Relaxed crystal structures

GaCl (C2/m), relaxed in r2SCAN+rVV10:
{"group": "C2/m", "cell": {"a": 8.757, "b": 4.603, "c": 5.897, "beta": 116.55}, "sites": [["Ga", "4i", 0.1994, 0, -0.0017], ["Cl", "4i", 0.0945, 0, 0.3126]]}

Ga2I3 (P21/c), relaxed in r2SCAN+rVV10:
{"group": "P2_1/n", "cell": {"a": 11.374, "b": 8.495, "c": 7.605, "beta": 90.93}, "sites": [["Ga", "4e", 0.206, 0.3722, 0.9572], ["Ga", "4e", 0.0593, 0.4013, 0.4339], ["I", "4e", 0.2639, 0.5132, 0.3495], ["I", "4e", 0.9576, 0.2974, 0.1442], ["I", "4e", 0.0855, 0.1629, 0.6459]]}

BeGa2I4 (P21), relaxed in r2SCAN+rVV10:
{"group": "P2_1", "cell": {"a": 7.331, "b": 7.709, "c": 8.742, "beta": 107.55}, "sites": [["Ga", "2a", 0.2452, 0.71, 0.5533], ["Ga", "2a", 0.2371, 0.6725, 0.0581], ["Be", "2a", 0.2142, 0.2712, 0.3025], ["I", "2a", 0.4048, 0.3011, 0.5801], ["I", "2a", 0.411, 0.2935, 0.1235], ["I", "2a", 0.0334, 1.0055, 0.2549], ["I", "2a", -0.0218, 0.501, 0.237]]}

BeGa2Br4 (P21), relaxed in r2SCAN+rVV10:
{"group": "P2_1", "cell": {"a": 6.553, "b": 7.048, "c": 8.921, "beta": 110.27}, "sites": [["Ga", "2a", 0.2195, 0.71, 0.5353], ["Ga", "2a", 0.2745, 0.6603, 0.0775], ["Be", "2a", 0.1974, 0.2409, 0.2869], ["Br", "2a", 0.3761, 0.2574, 0.5448], ["Br", "2a", 0.4203, 0.2511, 0.1525], ["Br", "2a", -0.0018, -0.0139, 0.2262], ["Br", "2a", 0.9764, 0.4827, 0.2141]]}

BeGa2Br4 (P212121), relaxed in r2SCAN+rVV10:
{"group": "P2_12_12_1", "cell": {"a": 11.897, "b": 9.424, "c": 6.748}, "sites": [["Ga", "4a", 0.073, 0.0645, 0.1321], ["Ga", "4a", 0.2798, 0.2585, 0.2174], ["Be", "4a", 0.0727, 0.2864, 0.6965], ["Br", "4a", -0.0087, 0.3365, -0.0223], ["Br", "4a", 0.4386, 0.2784, 0.5072], ["Br", "4a", 0.1909, 0.1154, 0.752], ["Br", "4a", 0.1554, 0.4694, 0.5511]]}

ZnGa2I4 (P21), relaxed in r2SCAN+rVV10:
{"group": "P2_1", "cell": {"a": 7.51, "b": 7.884, "c": 8.674, "beta": 106.88}, "sites": [["Ga", "2a", 0.2442, 0.71, 0.5561], ["Ga", "2a", 0.2283, 0.6666, 0.0542], ["Zn", "2a", 0.2244, 0.2683, 0.3093], ["I", "2a", 0.4301, 0.3109, 0.6043], ["I", "2a", 0.4248, 0.3038, 0.1101], ["I", "2a", 0.0268, 0.9926, 0.2579], ["I", "2a", 0.9688, 0.506, 0.24]]}

BeGa2I4 (P21/c), relaxed in r2SCAN+rVV10:
{"group": "P2_1/c", "cell": {"a": 8.934, "b": 7.702, "c": 14.439, "beta": 107.31}, "sites": [["Ga", "4e", 0.5569, 0.8257, 0.1194], ["Ga", "4e", 0.068, 0.6702, 0.123], ["Be", "4e", 0.2943, 0.2428, 0.1053], ["I", "4e", 0.5683, 0.2182, 0.1995], ["I", "4e", 0.1243, 0.2802, 0.2077], ["I", "4e", 0.2222, -0.0039, 0.0013], ["I", "4e", 0.258, 0.4936, 0.9992]]}

Ga2AlI5 (P21/c), relaxed in r2SCAN:
{"group": "P2_1/a", "cell": {"a": 18.761, "b": 8.158, "c": 10.087, "beta": 115.27}, "sites": [["Ga", "4e", 0.1312, 0.0478, 0.1354], ["Ga", "4e", 0.0124, 0.6692, 0.2915], ["Al", "4e", 0.1735, -0.0499, 0.6518], ["I", "4e", 0.0693, 0.0299, 0.392], ["I", "4e", 0.3079, -0.0519, 0.6494], ["I", "4e", 0.1684, 0.171, 0.8294], ["I", "4e", 0.1388, 0.6695, 0.7119], ["I", "4e", -0.0176, 0.2488, 0.9909]]}

Be2Ga5AlI12 (P21), relaxed in r2SCAN+rVV10:
{"group": "P2_1", "cell": {"a": 22.209, "b": 7.808, "c": 8.679, "beta": 107.15}, "sites": [["Ga", "2a", 0.0824, 0.7598, 0.5558], ["Ga", "2a", 0.4156, 0.71, 0.557], ["Ga", "2a", 0.4121, 0.6771, 0.0551], ["Ga", "2a", 0.7428, 0.701, 0.554], ["Ga", "2a", 0.7414, 0.6713, 0.0545], ["Al", "2a", 0.0718, 0.2927, 0.2974], ["Be", "2a", 0.4058, 0.2852, 0.3045], ["Be", "2a", 0.7373, 0.2873, 0.3009], ["I", "2a", 0.1388, 0.3186, 0.5941], ["I", "2a", 0.1439, 0.3141, 0.118], ["I", "2a", 0.0092, 1.017, 0.2509], ["I", "2a", 0.9905, 0.5307, 0.2374], ["I", "2a", 0.4686, 0.3151, 0.5823], ["I", "2a", 0.4696, 0.3061, 0.1208], ["I", "2a", 0.3476, 0.0182, 0.2601], ["I", "2a", 0.3276, 0.5113, 0.2402], ["I", "2a", 0.8, 0.3204, 0.5783], ["I", "2a", 0.8012, 0.3115, 0.119], ["I", "2a", 0.6786, 0.0208, 0.2567], ["I", "2a", 0.6564, 0.5102, 0.2354]]}

Be3Ga7AlI16 (P1), relaxed in r2SCAN+rVV10:
{"group": "P1", "cell": {"a": 14.71, "b": 7.787, "c": 8.73, "alpha": 89.94, "beta": 107.46, "gamma": 90.47}, "sites": [["Ga", "1a", 0.1226, 0.72, 0.554], ["Ga", "1a", 0.1201, 0.6858, 0.0206], ["Ga", "1a", 0.6405, 0.6635, 0.5514], ["Ga", "1a", 0.6353, 0.6211, 0.0464], ["Ga", "1a", 0.8805, 0.1781, 0.4421], ["Ga", "1a", 0.4017, 0.148, 0.4356], ["Ga", "1a", 0.4029, 0.1332, 0.9361], ["Al", "1a", 0.1162, 0.2395, 0.2846], ["Be", "1a", 0.6194, 0.2368, 0.2891], ["Be", "1a", 0.9018, 0.7378, 0.6869], ["Be", "1a", 0.4037, 0.732, 0.6828], ["I", "1a", 0.216, 0.2583, 0.5787], ["I", "1a", 0.2217, 0.2633, 0.1005], ["I", "1a", 0.0162, -0.033, 0.229], ["I", "1a", 0.9945, 0.48, 0.2208], ["I", "1a", 0.7122, 0.2647, 0.568], ["I", "1a", 0.7184, 0.2546, 0.1123], ["I", "1a", 0.5304, -0.0332, 0.2428], ["I", "1a", 0.4995, 0.458, 0.2204], ["I", "1a", 0.8087, 0.7689, 0.407], ["I", "1a", 0.8012, 0.7461, 0.8587], ["I", "1a", 0.9969, 0.479, 0.7306], ["I", "1a", 0.02, 0.9671, 0.7548], ["I", "1a", 0.3084, 0.7664, 0.4071], ["I", "1a", 0.3063, 0.7559, 0.8651], ["I", "1a", 0.4922, 0.4678, 0.7297], ["I", "1a", 0.5242, 0.9592, 0.7513]]}

Be3Ga7AlI16 (P1), relaxed in r2SCAN+rVV10:
{"group": "P1", "cell": {"a": 8.927, "b": 7.78, "c": 14.514, "alpha": 90.17, "beta": 106.84, "gamma": 90.68}, "sites": [["Ga", "1a", 0.5569, 0.8257, 0.1194], ["Ga", "1a", 0.4295, 0.3668, 0.3887], ["Ga", "1a", 0.433, 0.2075, 0.8782], ["Ga", "1a", 0.5405, 0.7043, 0.6201], ["Ga", "1a", 0.922, 0.1785, 0.3824], ["Ga", "1a", 0.8962, 0.3705, 0.8748], ["Ga", "1a", 0.0482, 0.8626, 0.6256], ["Al", "1a", 0.2762, 0.2719, 0.1066], ["Be", "1a", 0.6887, 0.7675, 0.3931], ["Be", "1a", 0.685, 0.7857, 0.8944], ["Be", "1a", 0.2749, 0.2818, 0.6053], ["I", "1a", 0.5658, 0.2512, 0.2031], ["I", "1a", 0.4181, 0.7375, 0.2999], ["I", "1a", 0.4127, 0.8099, 0.797], ["I", "1a", 0.5499, 0.3093, 0.6972], ["I", "1a", 0.0998, 0.3055, 0.2148], ["I", "1a", 0.8607, 0.8055, 0.2916], ["I", "1a", 0.8565, 0.7496, 0.7917], ["I", "1a", 0.1045, 0.2442, 0.7065], ["I", "1a", 0.2036, 1.0089, 0.9995], ["I", "1a", 0.7623, 0.5248, 0.4983], ["I", "1a", 0.7536, 0.0353, 0.9952], ["I", "1a", 0.2067, 0.527, 0.503], ["I", "1a", 0.2383, 0.5263, 0.9927], ["I", "1a", 0.7237, 1.0167, 0.5009], ["I", "1a", 0.7171, 0.5387, -0.0024], ["I", "1a", 0.2427, 0.0308, 0.5002]]}

Be3Ga7AlI16 (P1), relaxed in r2SCAN:
{"group": "P1", "cell": {"a": 14.845, "b": 7.975, "c": 9.139, "alpha": 89.05, "beta": 108.23, "gamma": 91.42}, "sites": [["Ga", "1a", 0.1226, 0.72, 0.554], ["Ga", "1a", 0.1169, 0.6112, 0.0076], ["Ga", "1a", 0.6412, 0.581, 0.5484], ["Ga", "1a", 0.6328, 0.5401, 0.0441], ["Ga", "1a", 0.8768, 0.1012, 0.4411], ["Ga", "1a", 0.4014, 0.0558, 0.4381], ["Ga", "1a", 0.4015, 0.0474, 0.9334], ["Al", "1a", 0.1134, 0.1696, 0.2812], ["Be", "1a", 0.6154, 0.1675, 0.283], ["Be", "1a", 0.9032, 0.6668, 0.6846], ["Be", "1a", 0.4051, 0.66, 0.6855], ["I", "1a", 0.2119, 0.148, 0.5663], ["I", "1a", 0.2213, 0.1953, 0.1123], ["I", "1a", 0.0034, 0.9142, 0.2109], ["I", "1a", 1.008, 0.424, 0.2374], ["I", "1a", 0.707, 0.1947, 0.5522], ["I", "1a", 0.7174, 0.186, 0.1212], ["I", "1a", 0.5273, 0.9, 0.2388], ["I", "1a", 0.4994, 0.3856, 0.2107], ["I", "1a", 0.8096, 0.7049, 0.4161], ["I", "1a", 0.802, 0.6449, 0.8449], ["I", "1a", 1.0056, 0.4251, 0.7209], ["I", "1a", 0.0141, 0.9033, 0.7619], ["I", "1a", 0.3117, 0.691, 0.4182], ["I", "1a", 0.3048, 0.6819, 0.854], ["I", "1a", 0.491, 0.4014, 0.7339], ["I", "1a", 0.5229, 0.8879, 0.7554]]}
